Relaxed point defects in KGe3As3 (Pbam)

Each is one defect in a periodic cell, named by the atoms that it adds and removes. Nearby atoms may have rearranged, and its site needn't be the most stable one. Unless it was free, the lattice is the bulk crystal's, which may come from another functional.

One interstitial K atom (As36Ge36K13, charge +1), relaxed in r2SCAN:
85
Lattice="-10.4637 0 0 0 0 -11.3342 0 -19.2776 0" pbc="T T T"
K -6.892 -16.21 -11.326
Ge -4.081 -9.264 -11.329
As -0.986 -7.233 -11.329
Ge -3.457 -6.895 -11.331
K -7.125 -5.884 -11.333
K -1.874 -3.796 -11.332
Ge -8.601 -2.759 -11.329
As -6.12 -2.442 -11.331
Ge -9.194 -0.393 -11.332
As -6.53 -13.523 -9.47
Ge -4.157 -18.759 -9.432
As -8.084 -18.591 -9.428
As -1.295 -15.319 -9.405
As -2.962 -10.368 -9.443
Ge -9.531 -10.147 -9.399
Ge -1.059 -8.77 -9.43
As -7.517 -8.731 -9.416
As -4.215 -5.613 -9.434
As -9.404 -4.017 -9.437
Ge -6.151 -0.887 -9.446
As -2.138 -0.895 -9.43
As -4.346 -17.172 -7.57
K -3.555 -13.408 -7.551
As -9.665 -11.794 -7.582
Ge -6.451 -9.922 -7.555
Ge -1.104 -18.997 -7.544
Ge -1.924 -16.679 -7.535
K -8.76 -15.548 -7.545
Ge -7.23 -12.253 -7.538
Ge -4.105 -9.292 -7.547
As -1.025 -7.243 -7.532
Ge -3.493 -6.911 -7.534
K -7.146 -5.892 -7.545
K -1.883 -3.804 -7.544
Ge -8.631 -2.744 -7.546
As -6.154 -2.427 -7.549
Ge -9.223 -0.363 -7.525
Ge -4.218 -18.712 -5.67
As -8.067 -18.543 -5.667
As -1.236 -15.312 -5.674
As -6.513 -13.607 -5.67
As -2.972 -10.392 -5.669
Ge -9.552 -10.261 -5.671
As -7.553 -8.805 -5.664
Ge -1.052 -8.82 -5.664
As -4.255 -5.598 -5.661
As -9.412 -4.028 -5.662
Ge -6.173 -0.873 -5.664
As -2.202 -0.868 -5.667
Ge -1.107 -18.996 -3.794
As -4.35 -17.171 -3.772
Ge -1.93 -16.678 -3.816
K -8.76 -15.556 -3.799
K -3.559 -13.41 -3.785
Ge -7.23 -12.253 -3.802
As -9.664 -11.79 -3.756
Ge -6.448 -9.922 -3.78
Ge -4.102 -9.291 -3.783
As -1.025 -7.243 -3.795
Ge -3.493 -6.909 -3.789
K -7.147 -5.891 -3.784
K -1.884 -3.804 -3.786
Ge -8.63 -2.742 -3.78
As -6.153 -2.426 -3.778
Ge -9.225 -0.362 -3.802
Ge -4.159 -18.76 -1.912
As -8.086 -18.587 -1.905
As -1.309 -15.323 -1.941
As -6.531 -13.522 -1.869
As -2.964 -10.366 -1.889
Ge -9.532 -10.145 -1.936
Ge -1.061 -8.769 -1.897
As -7.518 -8.73 -1.916
As -4.217 -5.609 -1.89
As -9.403 -4.016 -1.887
Ge -6.155 -0.885 -1.881
As -2.141 -0.896 -1.904
Ge -1.063 -19.042 -0.004
As -4.124 -17.241 -0.005
Ge -1.771 -16.697 -0.003
K -9.455 -14.608 -0.018
K -3.491 -13.359 0
Ge -7.209 -12.146 -0.001
As -9.651 -11.592 -0.001
Ge -6.444 -9.835 -0.002

One interstitial Ge atom (As36Ge37K12, charge +2), relaxed in r2SCAN:
85
Lattice="-10.4637 0 0 0 0 -11.3342 0 -19.2776 0" pbc="T T T"
Ge -9.919 -14.608 -11.331
K -3.683 -13.244 -11.332
Ge -4.365 -9.249 -11.331
As -1.112 -7.452 -11.332
Ge -3.547 -6.923 -11.327
K -7.162 -5.955 -11.333
K -1.74 -3.863 -11.332
As -1.394 -15.076 -9.583
Ge -3.968 -18.735 -9.395
As -7.82 -18.528 -9.421
As -6.513 -13.517 -9.422
Ge -9.806 -10.451 -9.393
As -3.31 -10.419 -9.442
Ge -1.299 -8.999 -9.448
As -7.89 -8.871 -9.433
As -4.215 -5.577 -9.44
As -9.245 -3.905 -9.435
Ge -5.947 -0.876 -9.419
As -1.9 -0.798 -9.429
Ge -0.831 -18.876 -7.578
As -4.08 -17.035 -7.613
K -8.613 -15.559 -7.639
Ge -4.363 -9.251 -7.551
As -1.127 -7.457 -7.556
K -7.153 -5.951 -7.55
Ge -1.64 -16.535 -7.533
K -3.606 -13.36 -7.52
Ge -7.291 -12.27 -7.522
As -9.774 -12.022 -7.54
Ge -6.714 -9.892 -7.542
Ge -3.555 -6.92 -7.549
K -1.775 -3.823 -7.548
Ge -8.439 -2.683 -7.524
As -5.949 -2.386 -7.511
Ge -8.969 -0.288 -7.526
Ge -3.967 -18.547 -5.67
As -7.831 -18.443 -5.672
As -1.023 -15.115 -5.671
As -6.515 -13.597 -5.668
Ge -9.791 -10.443 -5.667
As -3.304 -10.416 -5.665
Ge -1.286 -8.998 -5.659
As -7.899 -8.835 -5.668
As -4.214 -5.57 -5.664
As -9.287 -3.952 -5.665
Ge -5.93 -0.765 -5.667
As -1.936 -0.681 -5.663
Ge -0.826 -18.876 -3.759
Ge -1.637 -16.536 -3.809
K -3.588 -13.353 -3.815
Ge -7.291 -12.266 -3.817
As -9.775 -12.024 -3.795
Ge -6.719 -9.887 -3.795
Ge -4.367 -9.248 -3.777
As -1.121 -7.451 -3.768
Ge -3.551 -6.921 -3.779
K -7.155 -5.953 -3.78
K -1.777 -3.822 -3.782
Ge -8.44 -2.684 -3.807
As -5.949 -2.385 -3.821
Ge -8.966 -0.289 -3.81
As -4.077 -17.037 -3.724
K -8.622 -15.553 -3.694
Ge -3.969 -18.737 -1.941
As -7.823 -18.528 -1.92
As -6.504 -13.508 -1.92
Ge -9.806 -10.449 -1.945
As -3.311 -10.419 -1.893
Ge -1.299 -8.999 -1.881
As -7.891 -8.869 -1.892
As -4.212 -5.583 -1.885
As -9.246 -3.909 -1.896
Ge -5.949 -0.876 -1.915
As -1.902 -0.8 -1.907
As -1.393 -15.08 -1.753
Ge -0.857 -18.922 -0.005
As -4.174 -17.278 -0.001
Ge -1.856 -16.668 0
K -7.009 -16.032 -0.008
Ge -7.272 -12.274 -0.002
As -9.751 -11.974 -0.003
Ge -6.716 -9.898 0.001
Ge -8.429 -2.668 0
As -5.939 -2.403 0.001
Ge -8.966 -0.276 0.001

One interstitial Ge atom (As36Ge37K12, charge -2), loosely relaxed in r2SCAN:
85
Lattice="-10.4637 0 0 0 0 -11.3342 0 -19.2776 0" pbc="T T T"
Ge -1.104 -18.925 -11.314
Ge -1.854 -16.555 -11.307
Ge -4.305 -9.272 -11.323
As -1.086 -7.374 -11.291
Ge -3.536 -6.934 -11.313
K -7.19 -6.009 -11.314
K -1.867 -3.847 -11.318
Ge -8.618 -2.746 -11.32
As -6.14 -2.442 -11.328
Ge -9.232 -0.367 -11.331
As -9.707 -14.391 -9.451
As -6.147 -13.371 -9.476
Ge -9.755 -10.658 -9.459
Ge -4.178 -18.694 -9.437
As -8.065 -18.605 -9.439
Ge -1.594 -14.976 -9.424
As -3.204 -10.4 -9.445
As -7.888 -8.977 -9.446
Ge -1.157 -9.011 -9.441
As -4.261 -5.6 -9.428
As -9.389 -4.03 -9.428
Ge -6.141 -0.882 -9.436
As -2.161 -0.845 -9.429
As -9.722 -12.472 -7.745
Ge -1.856 -16.567 -7.556
Ge -7.23 -12.329 -7.575
Ge -4.313 -9.284 -7.555
As -1.093 -7.384 -7.584
K -7.185 -6.019 -7.572
K -1.865 -3.853 -7.555
Ge -1.106 -18.934 -7.544
As -4.288 -17.161 -7.527
K -7.54 -15.859 -7.516
Ge -6.689 -9.92 -7.52
Ge -3.538 -6.944 -7.548
Ge -8.611 -2.748 -7.539
As -6.133 -2.438 -7.542
Ge -9.232 -0.371 -7.539
K -3.48 -13.174 -7.418
Ge -9.652 -10.385 -5.861
As -7.763 -8.729 -5.651
As -4.24 -5.552 -5.688
As -9.397 -4.05 -5.663
Ge -6.161 -0.883 -5.65
As -2.178 -0.864 -5.666
Ge -4.195 -18.717 -5.646
As -8.085 -18.591 -5.64
As -1.166 -15.314 -5.634
As -6.361 -13.477 -5.621
As -3.143 -10.305 -5.644
Ge -1.105 -8.862 -5.622
Ge -1.129 -18.976 -3.767
As -4.336 -17.155 -3.762
Ge -1.899 -16.629 -3.773
K -8.777 -15.278 -3.792
K -3.36 -13.29 -3.783
Ge -7.252 -12.167 -3.804
As -9.705 -11.809 -3.817
Ge -6.619 -9.806 -3.793
Ge -4.268 -9.202 -3.771
As -1.099 -7.253 -3.757
Ge -3.535 -6.865 -3.774
K -7.128 -5.931 -3.787
K -1.879 -3.805 -3.774
Ge -8.629 -2.756 -3.777
As -6.151 -2.437 -3.76
Ge -9.25 -0.38 -3.766
As -6.353 -13.464 -1.979
Ge -4.19 -18.711 -1.877
As -8.085 -18.586 -1.903
As -1.158 -15.324 -1.907
As -3.15 -10.315 -1.901
Ge -1.127 -8.862 -1.901
As -7.754 -8.743 -1.905
As -4.246 -5.567 -1.855
As -9.392 -4.033 -1.877
Ge -6.159 -0.876 -1.876
As -2.172 -0.855 -1.855
Ge -9.655 -10.368 -1.82
K -7.581 -15.838 -0.071
K -3.463 -13.192 -0.129
As -4.286 -17.144 -0.003
Ge -7.215 -12.303 -0.035
As -9.717 -12.248 -0.036
Ge -6.669 -9.907 -0.034

One interstitial Ge atom (As36Ge37K12, charge -4), loosely relaxed in r2SCAN:
85
Lattice="-10.4637 0 0 0 0 -11.3342 0 -19.2776 0" pbc="T T T"
Ge -1.171 -18.733 -11.313
Ge -2.159 -16.364 -11.305
K -8.598 -15.732 -11.332
K -2.17 -12.98 -11.328
As -0.938 -7.296 -11.327
Ge -3.408 -6.927 -11.329
K -7.093 -5.942 -11.329
K -1.847 -3.688 -11.326
Ge -8.587 -2.791 -11.33
As -6.105 -2.46 -11.32
Ge -9.348 -0.442 -11.317
Ge -4.317 -18.599 -9.521
As -6.055 -13.877 -9.533
Ge -9.474 -10.34 -9.465
As -7.483 -8.863 -9.478
As -9.38 -4.133 -9.452
As -2.305 -0.791 -9.505
As -8.141 -18.686 -9.414
As -0.909 -15.364 -9.369
As -2.961 -10.362 -9.422
Ge -0.981 -8.867 -9.441
As -4.165 -5.617 -9.441
Ge -6.168 -0.926 -9.374
Ge -7.174 -12.413 -7.682
Ge -1.237 -19.057 -7.555
As -4.321 -17.08 -7.58
Ge -1.828 -16.663 -7.569
K -8.456 -15.683 -7.557
K -3.331 -13.493 -7.6
As -0.966 -7.271 -7.564
K -7.11 -5.931 -7.559
K -1.886 -3.704 -7.581
Ge -9.361 -0.459 -7.556
As -9.639 -11.832 -7.537
Ge -6.473 -10.023 -7.537
Ge -4.123 -9.293 -7.534
Ge -3.429 -6.929 -7.546
Ge -8.713 -2.829 -7.523
As -6.243 -2.493 -7.499
As -8.233 -18.661 -5.651
Ge -4.293 -18.622 -5.664
As -1.068 -15.396 -5.659
As -6.385 -13.592 -5.696
As -2.938 -10.368 -5.667
Ge -9.522 -10.248 -5.684
As -7.558 -8.77 -5.675
Ge -1.006 -8.805 -5.66
As -4.163 -5.599 -5.659
As -9.484 -4.179 -5.66
Ge -6.246 -0.87 -5.656
As -2.356 -0.883 -5.653
Ge -1.239 -19.058 -3.753
As -4.332 -17.073 -3.761
Ge -1.837 -16.665 -3.755
K -8.484 -15.673 -3.786
As -9.641 -11.831 -3.83
Ge -6.47 -10.002 -3.819
Ge -4.119 -9.292 -3.793
As -0.963 -7.27 -3.756
Ge -3.429 -6.925 -3.769
K -7.113 -5.93 -3.77
Ge -8.717 -2.83 -3.795
As -6.245 -2.499 -3.822
K -3.336 -13.507 -3.732
Ge -7.173 -12.387 -3.739
K -1.902 -3.695 -3.736
Ge -9.36 -0.458 -3.747
As -8.141 -18.68 -1.892
As -0.926 -15.393 -1.936
As -6.142 -13.832 -1.926
As -2.953 -10.364 -1.91
Ge -9.477 -10.343 -1.896
As -7.494 -8.855 -1.881
Ge -0.978 -8.865 -1.879
As -4.171 -5.613 -1.875
As -9.384 -4.138 -1.868
Ge -6.18 -0.94 -1.939
Ge -4.333 -18.612 -1.834
As -2.303 -0.779 -1.789
Ge -5.553 -17.411 -0.016
As -4.573 -15.188 -0.023
Ge -6.904 -12.52 -0.027
As -9.431 -11.925 -0.012
Ge -6.4 -10.057 -0.018
Ge -4.084 -9.294 0.001

One interstitial Ge atom (As36Ge37K12, charge +1, atomic moments summing to 0.5 μB), relaxed in r2SCAN:
85
Lattice="-10.4637 0 0 0 0 -11.3342 0 -19.2776 0" pbc="T T T"
Ge -4.316 -9.226 -11.328
As -1.088 -7.389 -11.329
Ge -3.529 -6.896 -11.329
K -7.151 -5.929 -11.332
K -1.776 -3.821 -11.332
Ge -8.477 -2.695 -11.326
As -5.985 -2.443 -11.331
Ge -9.006 -0.299 -11.332
As -1.327 -15.097 -9.554
Ge -4.001 -18.77 -9.415
As -7.857 -18.564 -9.414
As -6.452 -13.462 -9.427
Ge -9.741 -10.371 -9.408
As -3.248 -10.382 -9.436
Ge -1.246 -8.937 -9.44
As -7.819 -8.806 -9.431
As -4.215 -5.567 -9.436
As -9.289 -3.952 -9.435
Ge -5.982 -0.912 -9.422
As -1.933 -0.836 -9.443
K -8.661 -15.532 -7.67
Ge -0.882 -18.94 -7.559
As -4.13 -17.131 -7.587
As -9.753 -11.957 -7.557
K -7.149 -5.938 -7.55
Ge -1.695 -16.604 -7.542
K -3.552 -13.403 -7.519
Ge -7.273 -12.238 -7.531
Ge -6.676 -9.864 -7.541
Ge -4.325 -9.232 -7.547
As -1.104 -7.395 -7.548
Ge -3.541 -6.897 -7.539
K -1.786 -3.812 -7.547
Ge -8.477 -2.718 -7.531
As -5.987 -2.443 -7.526
Ge -9.009 -0.328 -7.52
Ge -4.01 -18.662 -5.669
As -7.854 -18.5 -5.666
As -1.064 -15.202 -5.675
As -6.517 -13.569 -5.671
Ge -9.749 -10.393 -5.671
As -3.25 -10.387 -5.666
Ge -1.244 -8.946 -5.658
As -7.849 -8.798 -5.664
As -4.227 -5.549 -5.66
As -9.308 -3.991 -5.661
Ge -5.974 -0.854 -5.662
As -1.981 -0.795 -5.665
Ge -0.884 -18.936 -3.781
As -4.138 -17.124 -3.755
Ge -1.704 -16.601 -3.813
K -3.554 -13.389 -3.824
Ge -7.273 -12.238 -3.809
As -9.752 -11.953 -3.782
Ge -6.675 -9.864 -3.794
Ge -4.325 -9.23 -3.779
As -1.102 -7.39 -3.773
Ge -3.54 -6.895 -3.78
K -7.152 -5.937 -3.776
K -1.786 -3.813 -3.781
Ge -8.476 -2.715 -3.795
As -5.988 -2.445 -3.795
Ge -9.011 -0.324 -3.806
K -8.662 -15.536 -3.674
Ge -4 -18.768 -1.93
As -7.858 -18.558 -1.919
As -6.452 -13.463 -1.916
Ge -9.744 -10.369 -1.928
As -3.25 -10.381 -1.893
Ge -1.248 -8.937 -1.884
As -7.821 -8.807 -1.898
As -4.215 -5.564 -1.886
As -9.288 -3.944 -1.887
Ge -5.982 -0.907 -1.904
As -1.934 -0.836 -1.893
As -1.363 -15.103 -1.801
Ge -0.893 -18.931 -0.004
As -4.185 -17.282 -0.004
Ge -1.851 -16.646 -0.001
K -7.049 -16.013 0.001
Ge -10.005 -14.606 -0.036
K -3.575 -13.232 0.001
Ge -7.248 -12.231 -0.003
As -9.718 -11.904 -0.004
Ge -6.668 -9.859 -0.001

One interstitial Ge atom (As36Ge37K12, charge -1, atomic moments summing to 0.5 μB), loosely relaxed in r2SCAN:
85
Lattice="-10.4637 0 0 0 0 -11.3342 0 -19.2776 0" pbc="T T T"
Ge -1.103 -18.944 -11.331
Ge -4.301 -9.274 -11.301
As -1.066 -7.411 -11.273
Ge -3.519 -6.944 -11.296
K -7.191 -5.99 -11.306
K -1.867 -3.827 -11.317
Ge -8.602 -2.742 -11.33
As -6.122 -2.427 -11.33
As -9.776 -14.312 -9.628
As -6.193 -13.392 -9.466
Ge -4.172 -18.668 -9.448
As -8.07 -18.595 -9.447
Ge -1.622 -15.019 -9.449
Ge -9.735 -10.556 -9.446
As -3.214 -10.419 -9.42
Ge -1.185 -9.004 -9.399
As -7.852 -8.92 -9.421
As -4.245 -5.613 -9.416
As -9.381 -4.017 -9.434
Ge -6.134 -0.858 -9.446
As -2.166 -0.833 -9.435
As -9.725 -12.317 -7.717
Ge -1.098 -18.928 -7.56
Ge -7.227 -12.307 -7.569
K -7.176 -5.981 -7.55
As -6.13 -2.413 -7.551
As -4.269 -17.116 -7.549
Ge -1.823 -16.559 -7.534
K -7.703 -15.832 -7.535
Ge -6.673 -9.908 -7.51
Ge -4.306 -9.282 -7.532
As -1.094 -7.389 -7.548
Ge -3.534 -6.942 -7.525
K -1.87 -3.824 -7.549
Ge -8.609 -2.74 -7.539
Ge -9.228 -0.362 -7.545
K -3.497 -13.237 -7.425
Ge -9.66 -10.393 -5.83
Ge -4.189 -18.682 -5.667
As -4.229 -5.572 -5.653
As -9.389 -4.045 -5.662
Ge -6.151 -0.861 -5.658
As -2.178 -0.838 -5.681
As -8.082 -18.581 -5.648
As -1.128 -15.292 -5.632
As -6.38 -13.503 -5.639
As -3.163 -10.347 -5.631
Ge -1.134 -8.904 -5.618
As -7.778 -8.745 -5.644
Ge -1.119 -18.974 -3.777
As -4.311 -17.133 -3.772
Ge -1.868 -16.623 -3.775
K -8.724 -15.388 -3.767
K -3.377 -13.343 -3.779
Ge -7.244 -12.194 -3.815
As -9.707 -11.881 -3.846
Ge -6.634 -9.828 -3.785
Ge -4.281 -9.227 -3.76
Ge -3.527 -6.893 -3.75
K -7.13 -5.93 -3.768
K -1.87 -3.801 -3.767
Ge -8.614 -2.755 -3.777
As -6.136 -2.425 -3.772
Ge -9.244 -0.383 -3.778
As -1.09 -7.329 -3.731
As -6.372 -13.463 -1.969
Ge -4.188 -18.703 -1.893
As -8.087 -18.593 -1.908
As -1.132 -15.316 -1.908
Ge -9.681 -10.394 -1.917
As -3.188 -10.357 -1.881
Ge -1.17 -8.92 -1.865
As -7.782 -8.79 -1.884
As -9.38 -4.036 -1.879
Ge -6.154 -0.87 -1.886
As -2.177 -0.858 -1.875
As -4.235 -5.592 -1.839
K -7.519 -15.875 -0.084
K -3.49 -13.246 -0.132
As -4.272 -17.133 -0.025
Ge -1.838 -16.582 -0.002
Ge -7.212 -12.292 -0.028
As -9.711 -12.104 -0.033
Ge -6.662 -9.908 0
Ge -9.23 -0.37 -0.002

One interstitial Ge atom (As36Ge37K12, charge -3, atomic moments summing to 0.5 μB), loosely relaxed in r2SCAN:
85
Lattice="-10.4637 0 0 0 0 -11.3342 0 -19.2776 0" pbc="T T T"
Ge -1.31 -18.872 -11.32
Ge -1.731 -16.415 -11.29
K -1.978 -12.994 -11.282
Ge -4.048 -9.313 -11.324
As -0.943 -7.268 -11.298
Ge -3.415 -6.942 -11.295
K -7.136 -5.889 -11.331
K -1.935 -3.735 -11.32
Ge -8.741 -2.724 -11.321
As -6.274 -2.421 -11.324
Ge -9.417 -0.342 -11.323
As -3.913 -15.406 -11.179
Ge -4.41 -18.64 -9.489
As -6.265 -13.568 -9.495
Ge -9.483 -10.323 -9.512
As -7.514 -8.818 -9.479
As -2.409 -0.831 -9.474
As -8.231 -18.656 -9.393
As -2.931 -10.39 -9.422
Ge -0.983 -8.845 -9.411
As -4.208 -5.653 -9.404
As -9.466 -4.089 -9.442
Ge -6.28 -0.927 -9.356
As -0.621 -15.511 -9.301
K -3.334 -13.608 -7.757
As -4.306 -17.034 -7.631
Ge -1.778 -16.709 -7.557
K -8.216 -15.749 -7.571
Ge -7.143 -12.302 -7.632
As -9.598 -11.891 -7.616
Ge -6.436 -9.947 -7.582
K -1.956 -3.752 -7.551
Ge -1.291 -19.106 -7.543
Ge -4.077 -9.34 -7.519
As -0.972 -7.275 -7.512
Ge -3.44 -6.959 -7.514
K -7.139 -5.923 -7.544
Ge -8.754 -2.833 -7.5
As -6.288 -2.489 -7.483
Ge -9.418 -0.478 -7.548
As -8.297 -18.655 -5.661
Ge -4.334 -18.571 -5.692
As -1.03 -15.423 -5.659
As -6.312 -13.548 -5.734
As -2.923 -10.456 -5.659
Ge -9.52 -10.314 -5.733
As -7.552 -8.811 -5.701
As -2.449 -0.902 -5.654
Ge -6.291 -0.838 -5.659
Ge -1.015 -8.861 -5.636
As -4.202 -5.656 -5.622
As -9.537 -4.174 -5.643
As -9.606 -11.902 -3.865
Ge -1.294 -19.096 -3.773
As -4.333 -17.053 -3.759
Ge -1.81 -16.704 -3.768
K -8.38 -15.676 -3.844
Ge -7.144 -12.32 -3.827
Ge -6.436 -9.959 -3.832
Ge -4.076 -9.351 -3.785
K -7.138 -5.916 -3.773
Ge -8.752 -2.821 -3.796
As -6.286 -2.465 -3.813
Ge -9.415 -0.463 -3.761
As -0.957 -7.295 -3.738
Ge -3.43 -6.971 -3.743
K -1.958 -3.745 -3.744
K -3.342 -13.619 -3.53
As -0.709 -15.498 -1.992
As -6.281 -13.594 -1.964
Ge -9.485 -10.327 -1.974
As -8.236 -18.635 -1.924
Ge -4.407 -18.614 -1.857
As -2.928 -10.405 -1.889
As -7.524 -8.813 -1.941
As -4.2 -5.661 -1.857
As -9.468 -4.088 -1.862
Ge -6.28 -0.906 -1.941
Ge -0.986 -8.862 -1.844
As -2.408 -0.821 -1.835
Ge -6.988 -12.297 -0.064
As -9.428 -11.892 -0.084
Ge -6.396 -9.911 -0.052
Ge -5.358 -17.308 -0.002
K -8.397 -15.658 -0.026

One interstitial As atom (As37Ge36K12, charge +1), relaxed in r2SCAN:
85
Lattice="-10.4637 0 0 0 0 -11.3342 0 -19.2776 0" pbc="T T T"
Ge -1.06 -18.922 -11.332
As -4.379 -17.228 -11.329
Ge -2.02 -16.632 -11.327
Ge -3.425 -6.907 -11.333
K -1.836 -3.792 -11.33
Ge -8.596 -2.72 -11.326
As -6.114 -2.422 -11.327
Ge -9.175 -0.322 -11.325
As -1.447 -15.133 -9.497
As -2.122 -0.838 -9.462
Ge -4.167 -18.733 -9.415
As -8.038 -18.579 -9.401
As -6.368 -13.515 -9.424
As -3.009 -10.378 -9.443
Ge -9.55 -10.289 -9.414
Ge -1.058 -8.861 -9.447
As -7.574 -8.805 -9.439
As -4.169 -5.61 -9.439
As -9.357 -4.011 -9.438
Ge -6.133 -0.89 -9.418
K -8.715 -15.482 -7.657
As -4.231 -17.119 -7.565
As -9.627 -11.884 -7.568
Ge -4.127 -9.268 -7.555
As -0.977 -7.315 -7.554
K -7.106 -5.924 -7.556
K -1.835 -3.792 -7.553
Ge -1.049 -19.034 -7.539
Ge -1.776 -16.692 -7.523
K -3.515 -13.351 -7.489
Ge -7.164 -12.259 -7.537
Ge -6.474 -9.907 -7.548
Ge -3.441 -6.91 -7.543
Ge -8.577 -2.765 -7.528
As -6.096 -2.429 -7.528
Ge -9.173 -0.392 -7.521
Ge -4.158 -18.67 -5.661
As -8.041 -18.543 -5.664
As -1.119 -15.299 -5.669
As -6.467 -13.62 -5.674
As -3.014 -10.378 -5.671
Ge -9.557 -10.325 -5.678
Ge -1.05 -8.873 -5.668
As -7.607 -8.8 -5.67
As -4.182 -5.59 -5.666
As -9.37 -4.059 -5.656
Ge -6.124 -0.851 -5.656
As -2.182 -0.877 -5.66
K -3.514 -13.341 -3.857
Ge -1.05 -19.033 -3.788
As -4.237 -17.112 -3.762
Ge -1.782 -16.693 -3.821
Ge -7.164 -12.258 -3.809
As -9.627 -11.88 -3.783
Ge -6.473 -9.906 -3.799
Ge -4.125 -9.268 -3.78
As -0.977 -7.314 -3.782
Ge -3.441 -6.91 -3.789
K -7.107 -5.925 -3.776
K -1.837 -3.793 -3.774
Ge -8.573 -2.764 -3.787
As -6.096 -2.433 -3.783
Ge -9.172 -0.39 -3.8
K -8.718 -15.481 -3.677
Ge -4.164 -18.728 -1.914
As -8.039 -18.579 -1.923
As -6.364 -13.517 -1.926
As -3.008 -10.379 -1.897
Ge -9.551 -10.285 -1.937
Ge -1.059 -8.859 -1.889
As -7.574 -8.804 -1.901
As -4.169 -5.61 -1.892
As -9.361 -4.008 -1.88
Ge -6.13 -0.887 -1.898
As -2.124 -0.838 -1.861
As -1.491 -15.14 -1.844
K -7.381 -15.959 -0.002
As -10.365 -14.441 -0.032
K -3.517 -13.179 0
Ge -7.106 -12.255 -0.009
As -9.542 -11.814 -0.012
Ge -6.457 -9.9 -0.006
Ge -4.112 -9.259 -0.001
As -0.961 -7.309 0
K -7.113 -5.91 0

One interstitial As atom (As37Ge36K12, charge +3), loosely relaxed in r2SCAN:
85
Lattice="-10.4637 0 0 0 0 -11.3342 0 -19.2776 0" pbc="T T T"
Ge -1.473 -19.113 -11.264
As -4.643 -17.06 -11.269
K -1.931 -3.728 -11.323
Ge -8.785 -2.76 -11.29
As -6.35 -2.228 -11.29
Ge -9.567 -0.416 -11.291
As -4.211 -14.615 -10.598
As -1.942 -15.258 -9.476
As -6.401 -13.831 -9.532
As -2.586 -10.416 -9.454
Ge -9.153 -10.283 -9.461
As -7.134 -8.871 -9.457
Ge -0.671 -8.838 -9.47
As -3.997 -5.742 -9.454
As -8.52 -18.496 -9.415
As -9.464 -4.073 -9.395
As -2.644 -0.827 -9.364
Ge -6.541 -0.697 -9.398
Ge -4.572 -18.56 -9.319
As -9.262 -11.93 -7.644
Ge -6.042 -10.01 -7.591
Ge -3.709 -9.352 -7.552
As -0.673 -7.297 -7.573
Ge -3.165 -6.968 -7.561
K -6.988 -5.862 -7.553
Ge -1.471 -18.984 -7.538
As -4.688 -16.996 -7.455
K -8.699 -15.532 -7.452
Ge -6.806 -12.355 -7.499
K -1.918 -3.73 -7.536
Ge -8.822 -2.73 -7.503
As -6.391 -2.235 -7.507
Ge -9.581 -0.364 -7.507
Ge -2.26 -16.642 -7.444
K -3.343 -13.133 -7.397
As -1.303 -15.315 -5.686
As -6.225 -13.785 -5.661
Ge -9.194 -10.376 -5.716
As -2.584 -10.442 -5.669
As -7.182 -8.939 -5.699
Ge -0.676 -8.873 -5.701
As -4.003 -5.704 -5.69
Ge -4.565 -18.568 -5.598
As -8.497 -18.508 -5.615
As -9.461 -4.094 -5.627
As -2.611 -0.798 -5.649
Ge -6.526 -0.715 -5.597
Ge -1.452 -19.031 -3.762
As -4.552 -16.92 -3.778
Ge -2.064 -16.666 -3.829
K -8.732 -15.489 -3.792
Ge -6.901 -12.382 -3.803
As -9.334 -11.896 -3.795
Ge -6.081 -10.049 -3.806
Ge -3.757 -9.328 -3.833
As -0.659 -7.302 -3.814
Ge -3.16 -6.961 -3.82
K -6.984 -5.891 -3.786
K -1.937 -3.712 -3.772
Ge -8.804 -2.757 -3.738
As -6.367 -2.262 -3.717
Ge -9.576 -0.41 -3.747
K -3.371 -13.324 -3.631
Ge -4.589 -18.531 -1.972
As -2.616 -10.372 -1.955
As -8.537 -18.517 -1.855
As -1.281 -15.488 -1.874
As -6.269 -13.787 -1.92
Ge -9.177 -10.293 -1.933
As -7.151 -8.882 -1.924
Ge -0.683 -8.831 -1.908
As -3.981 -5.742 -1.909
As -2.642 -0.782 -1.874
As -9.471 -4.081 -1.847
Ge -6.552 -0.699 -1.849
K -1.668 -12.767 -0.171
Ge -2.137 -16.777 -0.07
K -8.674 -15.559 -0.1
Ge -6.783 -12.313 -0.111
As -9.182 -11.828 -0.015
Ge -6.042 -9.975 -0.025
Ge -3.709 -9.341 -0.02
As -0.655 -7.273 -0.018
Ge -3.148 -6.971 -0.012
K -6.975 -5.861 -0.005
